Relaxed crystal structures

Nb2Ir5Pd (P4/mmm), relaxed in r2SCAN:
{"group": "P4/mmm", "cell": {"a": 3.927, "c": 7.721}, "sites": [["Nb", "1a", 0, 0, 0], ["Nb", "1b", 0, 0, 0.5], ["Pd", "1c", 0.5, 0.5, 0], ["Ir", "1d", 0.5, 0.5, 0.5], ["Ir", "4i", 0, 0.5, 0.2516]]}

Nb5Ir13Pd2 (I4/mmm), relaxed in r2SCAN:
{"group": "I4/mmm", "cell": {"a": 3.893, "c": 39.346}, "sites": [["Nb", "2a", 0, 0, 0], ["Nb", "4e", 0, 0, 0.0992], ["Nb", "4e", 0, 0, 0.1987], ["Ir", "2b", 0, 0, 0.5], ["Ir", "4e", 0, 0, 0.4009], ["Ir", "4e", 0, 0, 0.3025], ["Ir", "8g", 0, 0.5, 0.0497], ["Ir", "8g", 0, 0.5, 0.1489], ["Pd", "4d", 0, 0.5, 0.25]]}

Nb5Ir13Pd2 (P4/mmm), relaxed in r2SCAN:
{"group": "P4/mmm", "cell": {"a": 3.9, "c": 19.587}, "sites": [["Nb", "1a", 0, 0, 0], ["Nb", "2g", 0, 0, 0.1986], ["Nb", "2g", 0, 0, 0.3958], ["Ir", "1c", 0.5, 0.5, 0], ["Ir", "2h", 0.5, 0.5, 0.1989], ["Ir", "2h", 0.5, 0.5, 0.3979], ["Ir", "4i", 0, 0.5, 0.0998], ["Ir", "4i", 0, 0.5, 0.2993], ["Pd", "2e", 0, 0.5, 0.5]]}

Hf3Nb2Os4Pd (P4/mmm), relaxed in r2SCAN:
{"group": "P4/mmm", "cell": {"a": 3.159, "c": 16.887}, "sites": [["Pd", "1a", 0, 0, 0], ["Hf", "2h", 0.5, 0.5, 0.1082], ["Os", "2g", 0, 0, 0.2112], ["Nb", "2h", 0.5, 0.5, 0.305], ["Os", "2g", 0, 0, 0.4013], ["Hf", "1d", 0.5, 0.5, 0.5]]}

Nb5Re4Ir9Pd2 (P4/mmm), relaxed in r2SCAN:
{"group": "P4/mmm", "cell": {"a": 3.909, "c": 19.717}, "sites": [["Nb", "1a", 0, 0, 0], ["Nb", "2g", 0, 0, 0.1986], ["Nb", "2g", 0, 0, 0.394], ["Ir", "1c", 0.5, 0.5, 0], ["Ir", "2h", 0.5, 0.5, 0.1975], ["Ir", "2h", 0.5, 0.5, 0.399], ["Ir", "4i", 0, 0.5, 0.098], ["Re", "4i", 0, 0.5, 0.2984], ["Pd", "2e", 0, 0.5, 0.5]]}

ReIr (P4/mmm), relaxed in r2SCAN:
{"group": "P4/mmm", "cell": {"a": 2.708, "c": 3.915}, "sites": [["Re", "1a", 0, 0, 0], ["Ir", "1d", 0.5, 0.5, 0.5]]}
